Relaxed structures: P4/nmm PbBrF(001) on R3m InSe(0001)

5 cells of PbBrF(001) on 6 of InSe(0001), with [100] along [1-210]; the film is strained by +0.1% and −3.6% in the plane and +3.0% along its normal. The learned potential PET-MAD placed the film on the substrate, for up to three pairs of terminations. DFT then relaxed up to 6 Å on each side of the interface, with the rest of the substrate held and the rest of the film rigid, and the same atoms of each slab alone.

The interface (30 Br, 30 F, 36 In, 30 Pb and 36 Se atoms), relaxed in r2SCAN+rVV10:
162
Lattice="4.022 0 0 0 20.8989 0 0 0 60.48" pbc="T T F"
Se 0.005 0.006 6.863
Se 2.016 3.489 6.863
Se 0.005 6.972 6.863
Se 2.016 10.455 6.863
Se 0.005 13.938 6.863
Se 2.016 17.422 6.863
In 0.005 2.328 8.137
In 2.016 5.812 8.137
In 0.005 9.295 8.137
In 2.016 12.778 8.137
In 0.005 16.261 8.137
In 2.016 19.744 8.137
In 0 2.322 10.932
In 2.011 5.805 10.932
In 0 9.288 10.932
In 2.011 12.772 10.932
In 0 16.255 10.932
In 2.011 19.738 10.932
Se 0 0 12.203
Se 2.011 3.483 12.203
Se 0 6.966 12.203
Se 2.011 10.45 12.203
Se 0 13.933 12.203
Se 2.011 17.416 12.203
Se 0 2.322 15.307
Se 2.011 5.805 15.307
Se 0 9.288 15.307
Se 2.011 12.772 15.307
Se 0 16.255 15.307
Se 2.011 19.738 15.307
In 2.011 1.161 16.577
In 0 4.644 16.577
In 2.011 8.127 16.577
In 0 11.611 16.577
In 2.011 15.094 16.577
In 0 18.577 16.577
In 2.011 1.161 19.364
In 0 4.644 19.364
In 2.011 8.127 19.364
In 0 11.611 19.364
In 2.011 15.094 19.364
In 0 18.577 19.364
Se 0 2.322 20.635
Se 2.011 5.805 20.635
Se 0 9.288 20.635
Se 2.011 12.772 20.635
Se 0 16.255 20.635
Se 2.011 19.738 20.635
Se 2.011 1.161 23.739
Se 0 4.644 23.739
Se 2.011 8.127 23.739
Se 0 11.611 23.739
Se 2.011 15.094 23.739
Se 0 18.577 23.739
In 0.001 0.001 25.018
In 2.009 3.484 25.017
In 0.002 6.969 25.005
In 2.009 10.45 24.991
In 0.002 13.934 24.992
In 2.009 17.415 25.004
In 1.996 3.485 27.818
In 0.019 6.981 27.791
In 1.987 10.453 27.758
In 0.021 13.929 27.763
In 1.995 17.395 27.79
In 0.007 20.889 27.822
Se 2.036 8.15 29.049
Se 3.992 11.608 29.013
Se 2.038 15.065 29.041
Se 2.022 1.158 29.097
Se 4.003 4.667 29.075
Se 4.001 18.546 29.067
Br 0.904 3.163 32.406
Br 0.858 7.331 32.433
Br 0.856 15.748 32.436
Br 0.908 19.927 32.411
Br 0.931 11.537 32.477
Pb 2.897 1.093 33.702
Pb 2.905 5.259 33.715
Pb 2.901 9.438 33.736
Pb 2.899 13.639 33.74
Pb 2.906 17.821 33.716
F 0.898 1.092 35.207
F 2.905 3.177 35.188
F 0.886 5.261 35.206
F 2.895 7.35 35.191
F 0.894 9.442 35.214
F 2.91 11.54 35.2
F 0.891 13.638 35.212
F 2.897 15.733 35.19
F 0.889 17.822 35.205
F 2.904 19.906 35.189
Pb 0.892 3.174 36.672
Pb 0.889 7.347 36.682
Pb 0.892 11.54 36.687
Pb 0.89 15.732 36.683
Pb 0.891 19.91 36.674
Br 2.902 1.091 37.926
Br 2.902 5.271 37.926
Br 2.902 9.451 37.926
Br 2.902 13.631 37.926
Br 2.902 17.811 37.926
Br 0.89 3.181 40.246
Br 0.89 7.361 40.246
Br 0.89 11.541 40.246
Br 0.89 15.721 40.246
Br 0.89 19.901 40.246
Pb 2.902 1.092 41.486
Pb 2.902 5.272 41.486
Pb 2.902 9.452 41.486
Pb 2.902 13.631 41.486
Pb 2.902 17.811 41.486
F 0.891 1.091 42.983
F 2.902 3.181 42.964
F 0.891 5.271 42.983
F 2.902 7.361 42.964
F 0.891 9.451 42.983
F 2.902 11.541 42.964
F 0.891 13.631 42.983
F 2.902 15.721 42.964
F 0.891 17.81 42.983
F 2.902 19.9 42.964
Pb 0.891 3.182 44.462
Pb 0.891 7.361 44.462
Pb 0.891 11.541 44.462
Pb 0.891 15.721 44.462
Pb 0.891 19.901 44.462
Br 2.902 1.091 45.702
Br 2.902 5.271 45.702
Br 2.902 9.451 45.702
Br 2.902 13.631 45.702
Br 2.902 17.811 45.702
Br 0.89 3.181 48.022
Br 0.89 7.361 48.022
Br 0.89 11.541 48.022
Br 0.89 15.721 48.022
Br 0.89 19.901 48.022
Pb 2.903 1.093 49.279
Pb 2.903 5.273 49.279
Pb 2.903 9.453 49.279
Pb 2.903 13.633 49.279
Pb 2.903 17.813 49.279
F 0.896 1.097 50.785
F 2.91 3.182 50.764
F 0.896 5.276 50.785
F 2.91 7.362 50.764
F 0.896 9.456 50.785
F 2.91 11.542 50.764
F 0.896 13.636 50.785
F 2.91 15.722 50.764
F 0.896 17.816 50.785
F 2.91 19.902 50.764
Pb 0.893 3.178 52.275
Pb 0.893 7.358 52.275
Pb 0.893 11.538 52.275
Pb 0.893 15.717 52.275
Pb 0.893 19.897 52.275
Br 2.908 1.095 53.606
Br 2.908 5.275 53.606
Br 2.908 9.455 53.606
Br 2.908 13.635 53.606
Br 2.908 17.815 53.606

The strained slab of P4/nmm PbBrF(001) alone (30 Br, 30 F and 30 Pb atoms), relaxed in r2SCAN+rVV10:
90
Lattice="4.022 0 0 0 20.8989 0 0 0 34.56" pbc="T T F"
Br 0.89 3.188 6.702
Br 0.892 7.363 6.701
Br 0.893 11.547 6.694
Br 0.891 15.726 6.7
Br 0.891 19.905 6.705
Pb 2.902 1.095 8.014
Pb 2.901 5.273 8.017
Pb 2.904 9.453 8.007
Pb 2.903 13.63 8.009
Pb 2.901 17.809 8.014
F 0.894 1.094 9.5
F 2.905 3.184 9.486
F 0.892 5.274 9.503
F 2.901 7.366 9.482
F 0.897 9.455 9.496
F 2.902 11.543 9.482
F 0.894 13.635 9.498
F 2.904 15.721 9.482
F 0.892 17.814 9.501
F 2.904 19.904 9.482
Pb 0.892 3.181 10.977
Pb 0.89 7.364 10.975
Pb 0.891 11.541 10.975
Pb 0.892 15.72 10.975
Pb 0.892 19.901 10.976
Br 2.9 1.089 12.224
Br 2.9 5.269 12.224
Br 2.9 9.449 12.224
Br 2.9 13.629 12.224
Br 2.9 17.809 12.224
Br 0.889 3.179 14.543
Br 0.889 7.359 14.543
Br 0.889 11.539 14.543
Br 0.889 15.719 14.543
Br 0.889 19.899 14.543
Pb 2.9 1.09 15.783
Pb 2.9 5.27 15.783
Pb 2.9 9.45 15.783
Pb 2.9 13.63 15.783
Pb 2.9 17.809 15.783
F 0.889 1.089 17.281
F 2.9 3.179 17.262
F 0.889 5.269 17.281
F 2.9 7.359 17.262
F 0.889 9.449 17.281
F 2.9 11.539 17.262
F 0.889 13.629 17.281
F 2.9 15.719 17.262
F 0.889 17.808 17.281
F 2.9 19.898 17.262
Pb 0.889 3.18 18.759
Pb 0.889 7.359 18.759
Pb 0.889 11.539 18.759
Pb 0.889 15.719 18.759
Pb 0.889 19.899 18.759
Br 2.9 1.089 20
Br 2.9 5.269 20
Br 2.9 9.449 20
Br 2.9 13.629 20
Br 2.9 17.809 20
Br 0.889 3.179 22.319
Br 0.889 7.359 22.319
Br 0.889 11.539 22.319
Br 0.889 15.719 22.319
Br 0.889 19.899 22.319
Pb 2.901 1.092 23.577
Pb 2.901 5.271 23.577
Pb 2.901 9.451 23.577
Pb 2.901 13.631 23.577
Pb 2.901 17.811 23.577
F 0.894 1.095 25.082
F 2.909 3.181 25.061
F 0.894 5.274 25.082
F 2.909 7.36 25.061
F 0.894 9.454 25.082
F 2.909 11.54 25.061
F 0.894 13.634 25.082
F 2.909 15.72 25.061
F 0.894 17.814 25.082
F 2.909 19.9 25.061
Pb 0.891 3.176 26.572
Pb 0.891 7.356 26.572
Pb 0.891 11.536 26.572
Pb 0.891 15.715 26.572
Pb 0.891 19.895 26.572
Br 2.906 1.093 27.904
Br 2.906 5.273 27.904
Br 2.906 9.453 27.904
Br 2.906 13.633 27.904
Br 2.907 17.813 27.904
